Relaxed structures from a DFT study of these cases:
- atomic P on the Al/Ir-terminated IrAl(110) surface; 2.0 P atoms/nm²
- subsurface interstitial P under the Al/Ir-terminated IrAl(110) surface; 2.0 P atoms/nm²
- inward diffusion of P at the Al/Ir-terminated IrAl(110) surface; 2.0 P atoms/nm²
- outward diffusion of P at the Al/Ir-terminated IrAl(110) surface; 2.0 P atoms/nm²
- the transition state for diffusion of P into the Al/Ir-terminated IrAl(110) surface; 2.0 P atoms/nm²

They can include metastable forms, forms that only their symmetry keeps from distorting, and reference structures, such as a clean host or a free molecule. Many lattices were held, and may come from another functional. Learned potentials proposed many of the starting structures, and made any amorphous part.

A slab (24 Al, 24 Ir and 1 P atoms), relaxed in rev-vdW-DF2 with the first 16 atoms held:
49
Lattice="7.3646 0 0 -2.4549 6.9434 0 0 0 24.1" pbc="T T F"
Al 3.682 0 5.5
Ir 6.137 0.868 5.5
Al 1.227 1.736 5.5
Ir 3.682 2.604 5.5
Al -1.227 3.472 5.5
Ir 1.227 4.34 5.5
Al 3.682 5.207 5.5
Ir -1.227 6.075 5.5
Al 0 0 7.626
Ir 2.455 0.868 7.626
Al 4.91 1.736 7.626
Ir 0 2.604 7.626
Al 2.455 3.472 7.626
Ir 4.91 4.34 7.626
Al 0 5.207 7.626
Ir 2.455 6.075 7.626
Al 3.683 0 9.736
Al 1.227 1.736 9.736
Al -1.228 3.472 9.736
Al 3.682 5.207 9.733
Ir 6.139 0.869 9.755
Ir 3.681 2.603 9.755
Ir 1.227 4.338 9.755
Ir -1.227 6.077 9.755
Ir 2.451 0.872 11.869
Al 4.911 1.737 11.886
Ir 0.006 2.601 11.869
Al 2.458 3.475 11.899
Ir 4.911 4.341 11.852
Al 0.001 5.208 11.887
Ir 2.457 6.076 11.852
Al 4.909 6.942 11.899
Al 3.664 0.015 14.011
Ir 6.11 0.842 13.966
Al 1.229 1.737 14.037
Ir 3.713 2.632 13.966
Al -1.206 3.459 14.011
Ir 1.245 4.377 13.966
Ir -1.242 6.04 13.966
Al 3.684 5.209 14.052
Ir 2.493 0.843 16.027
Ir -0.034 2.631 16.027
Ir 4.878 4.364 16.144
Ir 2.489 6.054 16.144
Al 0.061 0.086 16.227
Al 2.397 3.389 16.227
Al 4.911 1.737 16.306
Al 0.001 5.209 16.306
P 3.684 5.21 17.923

A slab (24 Al, 24 Ir and 1 P atoms), relaxed in rev-vdW-DF2 with the first 16 atoms held:
49
Lattice="7.3646 0 0 -2.4549 6.9434 0 0 0 24.1" pbc="T T F"
Al 3.682 0 5.5
Ir 6.137 0.868 5.5
Al 1.227 1.736 5.5
Ir 3.682 2.604 5.5
Al -1.227 3.472 5.5
Ir 1.227 4.34 5.5
Al 3.682 5.207 5.5
Ir -1.227 6.075 5.5
Al 0 0 7.626
Ir 2.455 0.868 7.626
Al 4.91 1.736 7.626
Ir 0 2.604 7.626
Al 2.455 3.472 7.626
Ir 4.91 4.34 7.626
Al 0 5.207 7.626
Ir 2.455 6.075 7.626
Al 1.228 1.734 9.739
Al 6.136 3.471 9.739
Al 3.683 5.206 9.738
Al 1.227 6.943 9.739
Ir 6.137 0.867 9.752
Ir 3.682 2.602 9.751
Ir 1.227 4.338 9.758
Ir -1.228 6.074 9.752
Al 7.356 0.005 11.89
Ir 2.455 0.866 11.858
Al 4.919 1.728 11.89
Ir -0.004 2.596 11.866
Al 2.455 3.47 11.89
Ir 4.91 4.338 11.858
Al 0.001 5.205 11.891
Ir 2.46 6.08 11.867
Ir 3.695 2.594 13.936
Ir -1.238 6.082 13.936
Ir 6.139 0.866 14.009
Al 1.219 1.744 14.044
Al -1.213 3.464 14.043
Ir 1.229 4.338 13.951
Al 3.671 5.212 14.043
Al 1.239 6.932 14.043
Ir 2.458 0.866 16.007
Ir 4.913 4.338 16.007
Ir 0.045 2.661 16.089
Ir 2.415 6.014 16.088
Al 2.626 3.351 16.216
Al -0.165 5.324 16.213
Al 7.32 0.031 16.28
Al 4.959 1.701 16.281
P 1.23 4.339 17.781

A slab (24 Al, 24 Ir and 1 P atoms), relaxed in rev-vdW-DF2 with the first 16 atoms held:
49
Lattice="7.3646 0 0 -2.4549 6.9434 0 0 0 24.1" pbc="T T F"
Al 3.682 0 5.5
Ir 6.137 0.868 5.5
Al 1.227 1.736 5.5
Ir 3.682 2.604 5.5
Al -1.227 3.472 5.5
Ir 1.227 4.34 5.5
Al 3.682 5.207 5.5
Ir -1.227 6.075 5.5
Al 0 0 7.626
Ir 2.455 0.868 7.626
Al 4.91 1.736 7.626
Ir 0 2.604 7.626
Al 2.455 3.472 7.626
Ir 4.91 4.34 7.626
Al 0 5.207 7.626
Ir 2.455 6.075 7.626
Al 1.235 1.72 9.726
Ir 1.212 4.318 9.743
Al 3.665 5.209 9.726
Ir -1.243 6.053 9.743
Al 3.685 0.003 9.755
Ir 6.138 0.875 9.768
Ir 3.688 2.607 9.768
Al 6.129 3.46 9.752
Ir 2.419 0.854 11.842
Al 0.051 5.28 11.824
Ir 2.453 6.037 11.842
Ir -0.02 2.553 11.901
Al 2.423 3.464 11.883
Ir 4.867 4.304 11.901
Al 4.912 6.911 11.883
Al 4.866 1.675 11.997
P -0.965 3.845 13.619
Ir 6.122 0.547 13.988
Ir 3.384 2.483 13.988
Ir 1.237 4.324 14.006
Ir -1.247 6.081 14.006
Al 1.193 6.895 14.233
Al 0.972 1.757 14.435
Al 3.786 4.974 14.435
Al 5.502 2.575 15.167
Ir 2.333 0.669 16.273
Ir 2.307 5.897 16.273
Al -0.164 4.977 16.477
Al 2.253 3.296 16.597
Al 4.809 6.695 16.598
Ir -0.079 2.277 16.685
Ir 4.627 4.157 16.684
Al 4.618 1.329 17.292

A slab (24 Al, 24 Ir and 1 P atoms), relaxed in rev-vdW-DF2 with the first 16 atoms held:
49
Lattice="7.3646 0 0 -2.4549 6.9434 0 0 0 24.1" pbc="T T F"
Al 3.682 0 5.5
Ir 6.137 0.868 5.5
Al 1.227 1.736 5.5
Ir 3.682 2.604 5.5
Al -1.227 3.472 5.5
Ir 1.227 4.34 5.5
Al 3.682 5.207 5.5
Ir -1.227 6.075 5.5
Al 0 0 7.626
Ir 2.455 0.868 7.626
Al 4.91 1.736 7.626
Ir 0 2.604 7.626
Al 2.455 3.472 7.626
Ir 4.91 4.34 7.626
Al 0 5.207 7.626
Ir 2.455 6.075 7.626
Ir 6.137 0.84 9.734
Al 1.258 1.714 9.724
Ir 3.675 2.593 9.735
Al 6.108 3.494 9.724
Ir 1.238 4.34 9.737
Al 3.657 5.196 9.799
Ir -1.246 6.078 9.763
Al 1.228 6.905 9.783
Ir 0.011 2.626 11.714
Al 4.892 1.654 11.753
Al 7.256 0.019 11.933
Ir 2.453 0.867 11.886
Ir 4.884 4.347 11.862
Al -0.057 5.214 11.896
Al 2.486 3.414 11.979
Ir 2.395 5.973 12.011
P 6.533 2.194 13.762
Ir 4.083 2.39 13.916
Ir -1.342 6.169 13.882
Ir 0.921 4.095 13.962
Al 1.672 1.654 14.338
Al 1.066 6.637 14.329
Ir 5.895 0.209 14.461
Al 3.345 4.699 14.48
Al 5.824 4.066 14.885
Ir -0.173 2.235 16.118
Ir 2.256 0.412 16.405
Ir 2.095 5.57 16.479
Al 4.705 1.301 16.582
Al 4.731 6.476 16.551
Ir 4.491 3.909 16.782
Al 2.114 2.994 16.876
Al -0.238 4.758 17.088

A slab (24 Al, 24 Ir and 1 P atoms), relaxed in rev-vdW-DF2 with the first 16 atoms held:
49
Lattice="7.3646 0 0 -2.4549 6.9434 0 0 0 24.1" pbc="T T F"
Al 3.682 0 5.5
Ir 6.137 0.868 5.5
Al 1.227 1.736 5.5
Ir 3.682 2.604 5.5
Al -1.227 3.472 5.5
Ir 1.227 4.34 5.5
Al 3.682 5.207 5.5
Ir -1.227 6.075 5.5
Al 0 0 7.626
Ir 2.455 0.868 7.626
Al 4.91 1.736 7.626
Ir 0 2.604 7.626
Al 2.455 3.472 7.626
Ir 4.91 4.34 7.626
Al 0 5.207 7.626
Ir 2.455 6.075 7.626
Al 3.638 0.022 9.703
Ir 6.15 0.886 9.716
Ir 1.207 4.31 9.75
Al 3.718 5.173 9.703
Al 1.198 1.724 9.796
Ir 3.657 2.596 9.76
Al 6.136 3.44 9.796
Ir -1.226 6.049 9.76
Ir 2.483 6.113 11.622
Ir 2.42 0.836 11.881
Al 4.837 1.734 11.922
Al 2.374 3.462 11.917
Ir 4.892 4.296 11.881
Al 0.019 5.128 11.917
Al 4.933 6.873 11.921
Ir -0.061 2.517 11.992
P 2.08 5.539 13.74
Ir 5.963 0.618 13.926
Ir 3.461 2.612 13.976
Ir -1.143 5.869 13.974
Al 0.99 1.4 14.335
Al 5.902 3.133 14.335
Ir 0.872 3.835 14.395
Al 3.353 0.321 14.514
Al 4.1 5.003 14.516
Ir 2.247 5.775 16.23
Ir -0.312 2.158 16.409
Ir 2.092 0.539 16.496
Ir 4.725 3.884 16.496
Al 2.212 3.135 16.564
Al -0.233 4.866 16.564
Al 4.622 1.342 16.817
Al 4.638 6.538 16.819

A slab (24 Al, 24 Ir and 1 P atoms), relaxed in rev-vdW-DF2 with the first 16 atoms held:
49
Lattice="7.3646 0 0 -2.4549 6.9434 0 0 0 24.1" pbc="T T F"
Al 3.682 0 5.5
Ir 6.137 0.868 5.5
Al 1.227 1.736 5.5
Ir 3.682 2.604 5.5
Al -1.227 3.472 5.5
Ir 1.227 4.34 5.5
Al 3.682 5.207 5.5
Ir -1.227 6.075 5.5
Al 0 0 7.626
Ir 2.455 0.868 7.626
Al 4.91 1.736 7.626
Ir 0 2.604 7.626
Al 2.455 3.472 7.626
Ir 4.91 4.34 7.626
Al 0 5.207 7.626
Ir 2.455 6.075 7.626
Al 1.229 1.739 9.735
Al 6.136 3.471 9.739
Ir 1.227 4.338 9.725
Al 3.684 5.2 9.736
Al 1.225 6.943 9.731
Ir 6.138 0.868 9.764
Ir 3.694 2.594 9.766
Ir -1.241 6.08 9.76
Ir 2.45 6.071 11.842
Ir 2.458 0.869 11.852
Ir 0.009 2.607 11.857
Al 2.481 3.459 11.885
Ir 4.909 4.331 11.862
Al 0.012 5.196 11.865
Al 7.299 0.044 11.97
Al 4.964 1.703 11.996
Al 3.706 0.014 13.946
Ir -1.218 6.05 13.902
Al 1.155 1.684 13.976
Al -1.207 3.452 13.991
Ir 1.282 4.298 13.957
Al 3.677 5.359 13.985
Ir 3.757 2.605 14.062
P 5.189 1.58 15.804
Ir 2.382 0.817 15.977
Ir -0.02 2.64 16.038
Ir 4.92 4.48 16.031
Ir 2.433 6.212 15.972
Al 0.005 5.273 16.14
Al 0.036 0.024 16.222
Al 2.395 3.613 16.268
Ir 3.961 2.263 17.531
Al 6.037 3.358 18.023

A slab (24 Al, 24 Ir and 1 P atoms), relaxed in rev-vdW-DF2 with the first 16 atoms held:
49
Lattice="7.3646 0 0 -2.4549 6.9434 0 0 0 24.1" pbc="T T F"
Al 3.682 0 5.5
Ir 6.137 0.868 5.5
Al 1.227 1.736 5.5
Ir 3.682 2.604 5.5
Al -1.227 3.472 5.5
Ir 1.227 4.34 5.5
Al 3.682 5.207 5.5
Ir -1.227 6.075 5.5
Al 0 0 7.626
Ir 2.455 0.868 7.626
Al 4.91 1.736 7.626
Ir 0 2.604 7.626
Al 2.455 3.472 7.626
Ir 4.91 4.34 7.626
Al 0 5.207 7.626
Ir 2.455 6.075 7.626
Al 3.68 0.001 9.724
Al 1.226 1.737 9.73
Al 6.135 3.473 9.717
Al 3.682 5.208 9.722
Ir 6.136 0.858 9.774
Ir 3.674 2.604 9.767
Ir 1.236 4.343 9.774
Ir -1.231 6.083 9.767
Ir 2.467 0.857 11.878
Al 4.923 1.779 11.862
Ir -0.003 2.604 11.86
Al 2.463 3.458 11.921
Ir 4.889 4.353 11.88
Al -0.038 5.178 11.864
Ir 2.427 6.091 11.913
Al -2.441 6.937 11.921
P 1.322 6.877 13.885
Ir 6.114 0.862 13.957
Al 1.123 1.805 14.029
Al 6.072 3.515 13.996
Ir 1.225 4.354 13.963
Al 3.743 5.163 14.035
Ir 3.613 2.411 14.066
Ir -1.068 6.202 14.068
Ir 2.296 6.185 15.917
Al 2.698 0.688 15.979
Ir -0.103 2.657 16.046
Ir 4.889 4.356 16.036
Al 2.469 3.566 16.36
Al 4.821 6.905 16.36
Al 5.025 1.826 16.472
Al -0.038 5.049 16.45
Ir 1.467 1.595 17.679
